Relaxed structures: P42/mnm GeO2(100) on Pbcn AlTaO4(010)

5 cells of GeO2(100) on 3 of AlTaO4(010), with [010] along [100]; the film is strained by +1.4% and −0.9% in the plane and −0.3% along its normal. The learned potential PET-MAD placed the film on the substrate, for up to three pairs of terminations. DFT then relaxed up to 6 Å on each side of the interface, with the rest of the substrate held and the rest of the film rigid, and the same atoms of each slab alone.

The interface (24 Al, 40 Ge, 176 O and 24 Ta atoms), relaxed in r2SCAN+rVV10:
264
Lattice="4.4625 0 0 0 14.2463 0 0 0 53.76" pbc="T T F"
O 3.284 2.503 6.726
O 1.181 4.622 6.725
O 3.284 7.251 6.726
O 1.181 9.371 6.725
O 3.284 12 6.726
O 1.181 14.12 6.725
Al 0 1.188 7.087
Al 0 5.936 7.087
Al 0 10.685 7.087
Ta 2.231 3.562 7.908
Ta 2.231 8.311 7.908
Ta 2.231 13.06 7.908
O 3.498 0.291 8.268
O 0.965 2.085 8.267
O 3.498 5.04 8.268
O 0.965 6.834 8.267
O 3.498 9.789 8.268
O 0.965 11.583 8.267
O 3.224 2.721 9.645
O 1.238 4.404 9.646
O 3.224 7.47 9.645
O 1.238 9.152 9.646
O 3.224 12.219 9.645
O 1.238 13.901 9.646
Ta 4.462 1.187 9.947
Ta 4.462 5.936 9.947
Ta 4.462 10.685 9.947
Al 2.231 3.561 11.013
Al 2.231 8.31 11.013
Al 2.231 13.059 11.013
O 3.275 0.355 11.153
O 1.19 2.018 11.152
O 3.275 5.104 11.153
O 1.19 6.766 11.152
O 3.275 9.853 11.153
O 1.19 11.515 11.152
O 3.27 2.737 12.431
O 1.193 4.386 12.431
O 3.27 7.486 12.431
O 1.193 9.135 12.431
O 3.27 12.235 12.431
O 1.193 13.883 12.431
Al 2.231 1.187 12.518
Al 2.231 5.936 12.518
Al 2.231 10.685 12.518
Ta 0 3.562 13.682
Ta 0 8.31 13.682
Ta 0 13.059 13.682
O 3.242 0.387 13.896
O 1.221 1.987 13.896
O 3.242 5.136 13.896
O 1.221 6.736 13.896
O 3.242 9.885 13.896
O 1.221 11.485 13.896
O 3.452 2.762 15.31
O 1.01 4.362 15.31
O 3.452 7.51 15.31
O 1.01 9.11 15.31
O 3.452 12.259 15.31
O 1.01 13.859 15.31
Ta 2.231 1.187 15.524
Ta 2.231 5.936 15.524
Ta 2.231 10.685 15.524
Al 0 3.562 16.687
Al 0 8.31 16.687
Al 0 13.059 16.687
O 3.424 0.363 16.775
O 1.039 2.011 16.775
O 3.424 5.112 16.775
O 1.039 6.76 16.775
O 3.424 9.861 16.775
O 1.039 11.509 16.775
Al 0 1.187 18.148
O 3.424 2.737 18.061
O 1.039 4.386 18.061
Al 0 5.936 18.148
O 3.424 7.486 18.061
O 1.039 9.135 18.061
Al 0 10.685 18.148
O 3.424 12.235 18.061
O 1.039 13.883 18.061
Ta 2.231 3.562 19.312
Ta 2.231 8.31 19.312
Ta 2.231 13.059 19.312
O 3.452 0.387 19.526
O 1.01 1.987 19.526
O 3.452 5.136 19.526
O 1.01 6.736 19.526
O 3.452 9.885 19.526
O 1.01 11.485 19.526
O 3.242 2.762 20.939
O 1.221 4.362 20.939
O 3.242 7.51 20.939
O 1.221 9.11 20.939
O 3.242 12.259 20.939
O 1.221 13.859 20.939
Ta 0 1.187 21.153
Ta 0 5.936 21.153
Ta 0 10.685 21.153
Al 2.231 3.562 22.317
Al 2.231 8.31 22.317
Al 2.231 13.059 22.317
O 3.27 0.363 22.404
O 1.193 2.011 22.404
O 3.27 5.112 22.404
O 1.193 6.76 22.404
O 3.27 9.861 22.404
O 1.193 11.509 22.404
O 3.284 2.737 23.653
O 1.191 4.406 23.675
O 3.284 7.492 23.723
O 1.173 9.132 23.707
O 3.265 12.223 23.692
O 1.182 13.876 23.676
Al 2.234 1.182 23.771
Al 2.225 5.951 23.804
Al 2.232 10.676 23.814
Ta 0.017 3.524 24.893
Ta 4.449 13.079 24.92
Ta 0.014 8.322 24.974
O 3.212 0.35 25.116
O 1.28 2.042 25.106
O 3.21 5.106 25.161
O 1.259 6.8 25.2
O 3.18 9.832 25.21
O 1.206 11.49 25.162
O 3.653 2.597 26.519
O 0.864 4.524 26.524
O 0.89 14.013 26.544
O 3.535 12.178 26.603
O 3.589 7.339 26.701
O 0.81 9.189 26.727
Ta 2.262 1.216 26.819
Ta 2.3 5.819 26.828
Ta 2.147 10.771 26.866
Al 0.074 3.565 27.834
O 3.101 4.604 27.904
Al 4.157 8.466 27.939
Al 4.438 13.167 27.851
O 1.377 2.35 27.981
O 3.157 0.166 28.052
O 1.25 11.88 28.053
O 2.938 9.68 28.153
O 1.728 6.679 28.532
O 0.39 4.596 29.54
O 4.42 7.877 29.675
O 0.191 13.383 29.754
O 0.138 10.543 29.877
O 4.441 2.017 29.96
Ge 1.051 6.29 30.125
Ge 0.723 0.598 30.726
Ge 0.823 11.947 30.722
Ge 0.829 3.403 30.793
Ge 0.752 9.135 30.763
O 1.869 4.867 31.345
O 1.822 7.721 31.255
O 1.88 1.984 31.438
O 1.833 13.415 31.426
O 1.881 10.559 31.47
O 3.984 6.283 31.916
O 3.993 0.56 32.094
O 4.015 3.451 32.081
O 3.997 9.116 32.091
O 3.997 11.999 32.054
Ge 3.106 4.912 32.786
Ge 3.097 7.653 32.783
Ge 3.085 2.026 32.885
Ge 3.084 10.544 32.882
Ge 3.07 13.401 32.877
O 2.201 0.591 33.71
O 2.193 3.454 33.666
O 2.202 6.285 33.669
O 2.199 9.1 33.667
O 2.212 11.983 33.716
O 4.447 2.008 34.2
O 4.447 4.866 34.191
O 4.435 7.698 34.198
O 4.442 10.561 34.203
O 4.445 13.4 34.202
Ge 0.844 0.583 35.044
Ge 0.844 3.432 35.044
Ge 0.844 6.282 35.044
Ge 0.844 9.131 35.044
Ge 0.844 11.98 35.044
O 1.686 2.011 35.92
O 1.686 4.86 35.92
O 1.686 7.71 35.92
O 1.686 10.559 35.92
O 1.686 13.408 35.92
O 3.917 0.587 36.363
O 3.917 3.436 36.363
O 3.917 6.286 36.363
O 3.917 9.135 36.363
O 3.917 11.984 36.363
Ge 3.076 2.007 37.238
Ge 3.076 4.857 37.238
Ge 3.076 7.706 37.238
Ge 3.076 10.555 37.238
Ge 3.076 13.404 37.238
O 2.235 0.58 38.114
O 2.235 3.429 38.114
O 2.235 6.279 38.114
O 2.235 9.128 38.114
O 2.235 11.977 38.114
O 0.003 2.005 38.557
O 0.003 4.854 38.557
O 0.003 7.704 38.557
O 0.003 10.553 38.557
O 0.003 13.402 38.557
Ge 0.844 0.583 39.431
Ge 0.844 3.432 39.431
Ge 0.844 6.282 39.431
Ge 0.844 9.131 39.431
Ge 0.844 11.98 39.431
O 1.686 2.011 40.307
O 1.686 4.86 40.307
O 1.686 7.71 40.307
O 1.686 10.559 40.307
O 1.686 13.408 40.307
O 3.917 0.587 40.75
O 3.917 3.436 40.75
O 3.917 6.286 40.75
O 3.917 9.135 40.75
O 3.917 11.984 40.75
Ge 3.076 2.007 41.625
Ge 3.076 4.857 41.625
Ge 3.076 7.706 41.625
Ge 3.076 10.555 41.625
Ge 3.076 13.404 41.625
O 2.23 0.583 42.492
O 2.23 3.433 42.492
O 2.23 6.282 42.492
O 2.23 9.131 42.492
O 2.23 11.98 42.492
O 4.461 2.009 42.959
O 4.461 4.858 42.959
O 4.461 7.707 42.959
O 4.461 10.556 42.959
O 4.461 13.406 42.959
Ge 0.846 0.583 43.82
Ge 0.846 3.432 43.82
Ge 0.846 6.282 43.82
Ge 0.846 9.131 43.82
Ge 0.846 11.98 43.82
O 1.76 2.008 44.65
O 1.76 4.857 44.65
O 1.76 7.707 44.65
O 1.76 10.556 44.65
O 1.76 13.405 44.65
O 4.074 0.584 45.224
O 4.074 3.433 45.224
O 4.074 6.282 45.224
O 4.074 9.132 45.224
O 4.074 11.981 45.224
Ge 3.001 2.007 46.007
Ge 3.001 4.856 46.007
Ge 3.001 7.705 46.007
Ge 3.001 10.554 46.007
Ge 3.001 13.404 46.007
O 2.489 0.582 46.989
O 2.489 3.432 46.989
O 2.489 6.281 46.989
O 2.489 9.13 46.989
O 2.489 11.979 46.989

The strained slab of P42/mnm GeO2(100) alone (40 Ge and 80 O atoms), relaxed in r2SCAN+rVV10:
120
Lattice="4.4625 0 0 0 14.2463 0 0 0 30.72" pbc="T T F"
O 0.216 2.016 6.717
O 0.214 4.865 6.718
O 0.213 7.716 6.717
O 0.217 10.565 6.715
O 0.217 13.413 6.718
Ge 0.732 0.591 7.695
Ge 0.732 3.441 7.695
Ge 0.731 6.29 7.695
Ge 0.732 9.14 7.695
Ge 0.733 11.989 7.696
O 1.806 2.017 8.479
O 1.804 4.866 8.481
O 1.806 7.716 8.479
O 1.808 10.564 8.478
O 1.806 13.415 8.48
O 3.955 0.592 9.052
O 3.955 3.439 9.05
O 3.955 6.29 9.052
O 3.957 9.139 9.052
O 3.956 11.988 9.052
Ge 3.042 2.016 9.879
Ge 3.044 4.865 9.878
Ge 3.043 7.715 9.879
Ge 3.043 10.563 9.879
Ge 3.043 13.413 9.879
O 2.193 0.591 10.739
O 2.193 3.442 10.74
O 2.195 6.289 10.741
O 2.194 9.139 10.742
O 2.195 11.989 10.741
O 4.425 2.015 11.209
O 4.424 4.865 11.21
O 4.424 7.714 11.209
O 4.426 10.563 11.208
O 4.425 13.412 11.209
Ge 0.811 0.59 12.07
Ge 0.811 3.439 12.07
Ge 0.811 6.288 12.07
Ge 0.811 9.138 12.07
Ge 0.811 11.987 12.07
O 1.652 2.018 12.946
O 1.652 4.867 12.946
O 1.652 7.716 12.946
O 1.652 10.566 12.946
O 1.652 13.415 12.946
O 3.883 0.594 13.389
O 3.883 3.443 13.389
O 3.883 6.293 13.389
O 3.883 9.142 13.389
O 3.883 11.991 13.389
Ge 3.042 2.014 14.264
Ge 3.042 4.864 14.264
Ge 3.042 7.713 14.264
Ge 3.042 10.562 14.264
Ge 3.042 13.411 14.264
O 2.201 0.587 15.139
O 2.201 3.436 15.139
O 2.201 6.286 15.139
O 2.201 9.135 15.139
O 2.201 11.984 15.139
O 4.432 2.012 15.583
O 4.432 4.861 15.583
O 4.432 7.711 15.583
O 4.432 10.56 15.583
O 4.432 13.409 15.583
Ge 0.811 0.59 16.457
Ge 0.811 3.439 16.457
Ge 0.811 6.288 16.457
Ge 0.811 9.138 16.457
Ge 0.811 11.987 16.457
O 1.652 2.018 17.332
O 1.652 4.867 17.332
O 1.652 7.716 17.332
O 1.652 10.566 17.332
O 1.652 13.415 17.332
O 3.883 0.594 17.776
O 3.883 3.443 17.776
O 3.883 6.293 17.776
O 3.883 9.142 17.776
O 3.883 11.991 17.776
Ge 3.042 2.014 18.651
Ge 3.042 4.864 18.651
Ge 3.042 7.713 18.651
Ge 3.042 10.562 18.651
Ge 3.042 13.411 18.651
O 2.197 0.59 19.518
O 2.197 3.44 19.518
O 2.197 6.289 19.518
O 2.197 9.138 19.518
O 2.197 11.987 19.518
O 4.428 2.015 19.984
O 4.428 4.865 19.984
O 4.428 7.714 19.984
O 4.428 10.563 19.984
O 4.428 13.412 19.984
Ge 0.812 0.59 20.846
Ge 0.812 3.439 20.846
Ge 0.812 6.288 20.846
Ge 0.812 9.138 20.846
Ge 0.812 11.987 20.846
O 1.726 2.015 21.675
O 1.726 4.864 21.675
O 1.726 7.713 21.675
O 1.726 10.563 21.675
O 1.726 13.412 21.675
O 4.041 0.591 22.25
O 4.041 3.44 22.25
O 4.041 6.289 22.25
O 4.041 9.139 22.25
O 4.041 11.988 22.25
Ge 2.967 2.014 23.032
Ge 2.967 4.863 23.032
Ge 2.967 7.712 23.032
Ge 2.967 10.561 23.032
Ge 2.967 13.411 23.032
O 2.455 0.589 24.014
O 2.455 3.438 24.014
O 2.455 6.288 24.014
O 2.455 9.137 24.014
O 2.455 11.986 24.014
